Relaxed crystal structures

Li2Ni3RhO8 (C2/m), relaxed in r2SCAN+U:
{"group": "C2/m", "cell": {"a": 10.064, "b": 5.642, "c": 5.915, "beta": 125.48}, "sites": [["Li", "4i", 0.3798, 0, 0.6195], ["Ni", "2a", 0, 0, 0], ["Ni", "4e", 0.25, 0.25, 0], ["Rh", "2c", 0, 0, 0.5], ["O", "4i", 0.2391, 0, 0.2021], ["O", "4i", 0.246, 0, 0.785], ["O", "8j", 0.0225, 0.2353, 0.7637]]}

Li5NiO4 (Aea2), relaxed in r2SCAN+U:
{"group": "Aea2", "cell": {"a": 4.703, "b": 8.566, "c": 9.301}, "sites": [["Li", "4a", 0, 0, 0], ["Li", "8b", 0.0271, 0.2056, 0.2354], ["Li", "8b", 0.051, 0.2142, 0.4828], ["Ni", "4a", 0, 0, 0.7261], ["O", "8b", 0.1676, 0.1396, 0.8557], ["O", "8b", 0.2299, 0.3706, 0.1135]]}

Li3NiO3 (Pnnm), relaxed in r2SCAN+U:
{"group": "Pnnm", "cell": {"a": 8.664, "b": 8.708, "c": 3.553}, "sites": [["Li", "4g", 0.102, 0.1434, 0], ["Li", "4g", 0.3324, 0.8307, 0], ["Li", "4g", 0.3627, 0.3984, 0], ["Ni", "4g", 0.1152, 0.6115, 0], ["O", "4g", 0.1043, 0.4016, 0], ["O", "4g", 0.1128, 0.8157, 0], ["O", "4g", 0.3277, 0.6114, 0]]}

Li3CuO3 (P42/mnm), no spin, relaxed in r2SCAN+U:
{"group": "P4_2/mnm", "cell": {"a": 8.656, "c": 3.564}, "sites": [["Li", "4f", 0.167, 0.167, 0], ["Li", "8i", 0.1404, 0.6031, 0], ["Cu", "4f", 0.3867, 0.3867, 0], ["O", "4g", 0.3985, 0.6015, 0], ["O", "8i", 0.1775, 0.3877, 0]]}

LiNi2O4 (P4332), relaxed in r2SCAN+U:
{"group": "P4_332", "cell": {"a": 8.034}, "sites": [["Li", "8c", 0.005, 0.005, 0.005], ["Ni", "4b", 0.625, 0.625, 0.625], ["Ni", "12d", 0.125, 0.3841, 0.8659], ["O", "8c", 0.3827, 0.3827, 0.3827], ["O", "24e", 0.1538, 0.8558, 0.1233]]}

LiNi2GaO4 (Cmmm), relaxed in r2SCAN+U:
{"group": "Cmmm", "cell": {"a": 5.905, "b": 8.324, "c": 2.93}, "sites": [["Li", "2a", 0, 0, 0], ["Ni", "4f", 0.25, 0.25, 0.5], ["Ga", "2b", 0.5, 0, 0], ["O", "4h", 0.2681, 0, 0.5], ["O", "4i", 0, 0.2616, 0]]}
